Relaxed structures from a DFT study of the reaction Ga(C2H5)3(g) → Ga(C2H5)2* + C2H5* (dissociative adsorption) at two bonded surface atoms (bare Si and bare Si) on otherwise H-covered Si(110)

They can include metastable forms and reference structures, such as a clean host or a free molecule. Learned potentials proposed many of the starting structures, and made any amorphous part.

A slab (C6GaH37Si60), relaxed in r2SCAN+rVV10 with the first 24 atoms held:
104
Lattice="11.5311 0 0 0 10.8716 0 0 0 27.5" pbc="T T F"
H 0 0.499 6
H 3.844 0.499 6
H 7.687 0.499 6
H 1.922 3.578 6
H 5.766 3.578 6
H 9.609 3.578 6
H 0 5.934 6
H 3.844 5.934 6
H 7.687 5.934 6
H 1.922 9.014 6
H 5.766 9.014 6
H 9.609 9.014 6
Si 0 1.359 7.217
Si 3.844 1.359 7.217
Si 7.687 1.359 7.217
Si 1.922 2.718 7.217
Si 5.766 2.718 7.217
Si 9.609 2.718 7.217
Si 0 6.795 7.217
Si 3.844 6.795 7.217
Si 7.687 6.795 7.217
Si 1.922 8.154 7.217
Si 5.766 8.154 7.217
Si 9.609 8.154 7.217
Si 3.844 0.006 9.144
Si 1.924 4.073 9.126
Si 5.764 4.079 9.13
Si 9.611 4.078 9.129
Si 0.005 5.434 9.13
Si 3.841 5.436 9.129
Si 7.688 5.435 9.131
Si 1.924 9.516 9.13
Si 5.762 9.516 9.128
Si 9.609 9.516 9.127
Si 0 10.87 9.127
Si 7.685 10.87 9.125
Si 0.004 1.353 11.047
Si 7.69 1.356 11.043
Si 1.925 2.713 11.04
Si 5.759 2.705 11.047
Si 9.614 2.713 11.043
Si 0.004 6.799 11.045
Si 3.839 6.802 11.042
Si 7.685 6.802 11.044
Si 5.76 8.159 11.047
Si 9.613 8.151 11.039
Si 3.84 1.343 11.092
Si 1.923 8.167 11.054
Si 5.759 4.126 12.949
Si 7.699 10.835 12.936
Si 0.007 0.003 12.974
Si 1.909 4.069 12.951
Si 9.613 4.078 12.956
Si 0.001 5.441 12.963
Si 3.816 5.445 12.959
Si 7.704 5.445 12.964
Si 1.933 9.516 12.986
Si 5.759 9.505 12.975
Si 9.631 9.497 12.963
Si 3.855 0.016 13.054
Si 5.664 2.466 14.581
Si 7.697 1.347 14.834
Si 1.951 2.707 14.849
Si 0.006 1.383 14.877
Si 9.604 2.716 14.866
Si 0.003 6.794 14.884
Si 3.841 6.799 14.878
Si 7.694 6.799 14.88
Si 1.92 8.143 14.892
Si 5.77 8.133 14.879
Si 9.616 8.141 14.884
Si 3.781 1.243 15.104
H 1.899 3.63 16.023
H 7.638 0.491 16.055
H 11.516 0.499 16.08
H 9.567 3.579 16.086
H 3.843 5.904 16.078
H 7.695 5.904 16.08
H 11.528 5.912 16.091
H 1.923 9.009 16.108
H 5.774 9.008 16.085
H 9.612 9.025 16.09
H 5.584 3.431 16.17
C 5.608 3.543 17.328
H 5.689 4.634 17.387
Ga 3.972 0.949 17.624
H 6.553 3.086 17.627
H 1.648 10.694 17.625
H 6.334 10.69 17.637
H 3.522 3.552 17.827
H 1.057 2.292 17.856
C 4.409 2.931 17.96
C 2.166 0.472 18.337
H 5.094 9.616 18.254
C 5.449 10.652 18.277
C 1.277 1.654 18.717
H 4.597 2.837 19.038
H 0.315 1.334 19.133
H 2.354 10.719 19.219
H 1.754 2.293 19.464
C 5.819 0.171 19.71
H 6.255 1.173 19.754
H 6.549 10.358 20.154
H 4.944 0.176 20.367

A slab (C6GaH37Si60), relaxed in r2SCAN+rVV10 with the first 24 atoms held:
104
Lattice="11.5311 0 0 0 10.8716 0 0 0 27.5" pbc="T T F"
H 0 0.499 6
H 3.844 0.499 6
H 7.687 0.499 6
H 1.922 3.578 6
H 5.766 3.578 6
H 9.609 3.578 6
H 0 5.934 6
H 3.844 5.934 6
H 7.687 5.934 6
H 1.922 9.014 6
H 5.766 9.014 6
H 9.609 9.014 6
Si 0 1.359 7.217
Si 3.844 1.359 7.217
Si 7.687 1.359 7.217
Si 1.922 2.718 7.217
Si 5.766 2.718 7.217
Si 9.609 2.718 7.217
Si 0 6.795 7.217
Si 3.844 6.795 7.217
Si 7.687 6.795 7.217
Si 1.922 8.154 7.217
Si 5.766 8.154 7.217
Si 9.609 8.154 7.217
Si 3.843 0.007 9.146
Si 1.924 4.072 9.128
Si 5.764 4.079 9.128
Si 9.611 4.078 9.13
Si 0.005 5.434 9.13
Si 3.841 5.435 9.129
Si 7.687 5.435 9.131
Si 1.924 9.517 9.128
Si 5.761 9.516 9.129
Si 9.609 9.516 9.126
Si 0.001 10.87 9.127
Si 7.685 10.869 9.125
Si 0.005 1.353 11.047
Si 7.691 1.355 11.043
Si 1.925 2.714 11.045
Si 5.76 2.703 11.041
Si 9.614 2.712 11.044
Si 0.003 6.799 11.046
Si 3.838 6.802 11.041
Si 7.684 6.803 11.045
Si 5.758 8.159 11.048
Si 9.612 8.151 11.038
Si 3.84 1.342 11.096
Si 1.923 8.167 11.051
Si 5.76 4.123 12.939
Si 7.698 10.833 12.937
Si 0.008 0.002 12.972
Si 1.907 4.072 12.957
Si 9.612 4.075 12.959
Si 3.818 5.443 12.956
Si 7.705 5.444 12.964
Si 11.53 5.443 12.964
Si 1.935 9.517 12.982
Si 5.756 9.505 12.977
Si 9.631 9.498 12.962
Si 3.854 0.022 13.065
Si 5.659 2.472 14.577
Si 7.686 1.342 14.836
Si 0.004 1.38 14.876
Si 1.941 2.714 14.858
Si 9.597 2.708 14.868
Si 0.006 6.797 14.885
Si 3.848 6.794 14.875
Si 7.7 6.8 14.878
Si 1.93 8.137 14.881
Si 5.774 8.132 14.881
Si 9.62 8.145 14.883
Si 3.771 1.255 15.117
H 1.881 3.62 16.046
H 7.606 0.495 16.063
H 11.52 0.493 16.078
H 5.608 3.508 16.09
H 9.561 3.572 16.088
H 0 5.916 16.093
H 3.846 5.899 16.075
H 7.707 5.907 16.079
H 1.95 9.01 16.09
H 5.778 9.005 16.089
H 9.611 9.029 16.089
C 5.73 3.576 17.247
H 5.872 4.659 17.323
H 6.671 3.067 17.467
Ga 3.904 1.078 17.659
H 1.374 1.639 17.836
H 1.215 10.004 17.772
H 6.117 10.596 17.8
C 4.548 3.008 17.948
H 3.685 3.673 17.872
H 4.735 9.582 18.16
C 5.167 10.572 18.34
C 2.061 1.027 18.429
C 1.458 10.525 18.701
H 4.798 2.911 19.013
H 2.15 9.881 19.252
H 0.533 10.582 19.285
H 2.181 1.571 19.376
C 5.405 10.773 19.839
H 5.883 0.864 20.045
H 6.049 9.999 20.268
H 4.467 10.758 20.402

A slab (C6GaH37Si60), relaxed in r2SCAN+rVV10 with the first 24 atoms held:
104
Lattice="11.5311 0 0 0 10.8716 0 0 0 27.5" pbc="T T F"
H 0 0.499 6
H 3.844 0.499 6
H 7.687 0.499 6
H 1.922 3.578 6
H 5.766 3.578 6
H 9.609 3.578 6
H 0 5.934 6
H 3.844 5.934 6
H 7.687 5.934 6
H 1.922 9.014 6
H 5.766 9.014 6
H 9.609 9.014 6
Si 0 1.359 7.217
Si 3.844 1.359 7.217
Si 7.687 1.359 7.217
Si 1.922 2.718 7.217
Si 5.766 2.718 7.217
Si 9.609 2.718 7.217
Si 0 6.795 7.217
Si 3.844 6.795 7.217
Si 7.687 6.795 7.217
Si 1.922 8.154 7.217
Si 5.766 8.154 7.217
Si 9.609 8.154 7.217
Si 0 0 9.129
Si 3.846 0.001 9.138
Si 7.685 0.004 9.126
Si 1.925 4.076 9.126
Si 5.764 4.069 9.142
Si 9.608 4.077 9.128
Si 0 5.43 9.126
Si 3.847 5.433 9.128
Si 7.685 5.431 9.128
Si 1.922 9.516 9.129
Si 5.767 9.514 9.129
Si 9.607 9.517 9.128
Si 7.684 1.363 11.041
Si 11.527 1.362 11.046
Si 1.921 2.717 11.045
Si 9.606 2.721 11.048
Si 3.846 6.794 11.044
Si 7.692 6.791 11.044
Si 11.526 6.794 11.038
Si 1.919 8.145 11.038
Si 5.77 8.146 11.04
Si 9.609 8.154 11.042
Si 3.851 1.366 11.066
Si 5.769 2.734 11.089
Si 1.919 4.107 12.938
Si 7.695 0.008 12.954
Si 5.769 4.088 13.028
Si 9.606 4.072 12.973
Si 3.852 5.449 12.97
Si 7.691 5.443 12.97
Si 11.517 5.444 12.962
Si 1.896 9.493 12.961
Si 5.793 9.497 12.962
Si 9.604 9.507 12.964
Si 3.841 10.803 12.964
Si 11.523 10.87 12.961
Si 3.934 1.538 14.651
Si 7.635 1.393 14.838
Si 1.912 2.717 14.829
Si 11.526 1.364 14.87
Si 9.59 2.696 14.88
Si 3.843 6.817 14.879
Si 7.697 6.795 14.888
Si 11.524 6.798 14.882
Si 1.911 8.142 14.877
Si 5.778 8.138 14.877
Si 9.609 8.15 14.883
Si 5.803 2.866 15.047
H 7.662 0.484 16.026
H 0.033 0.501 16.09
H 1.981 3.563 16.058
H 9.599 3.571 16.091
H 3.846 5.947 16.091
H 7.697 5.916 16.098
H 11.525 5.915 16.089
H 1.896 9.044 16.071
H 5.785 9.021 16.084
H 9.617 9.03 16.092
H 5.23 0.482 16.302
H 3.589 1.34 16.549
C 4.499 0.872 17.022
H 3.475 4.473 17.546
H 3.631 9.778 17.478
Ga 5.369 2.716 17.576
C 4.056 10.653 17.979
H 7.66 1.673 18.156
H 7.704 3.417 18.324
C 3.99 3.928 18.34
C 7.097 2.53 18.536
H 4.925 10.308 18.544
H 2.39 2.466 18.597
H 3.32 0.155 18.691
H 4.506 4.683 18.942
C 2.969 3.176 19.196
H 2.248 3.851 19.669
C 6.869 2.396 20.044
H 3.447 2.603 19.996
H 6.293 1.499 20.287
H 6.313 3.249 20.443
H 7.809 2.335 20.602
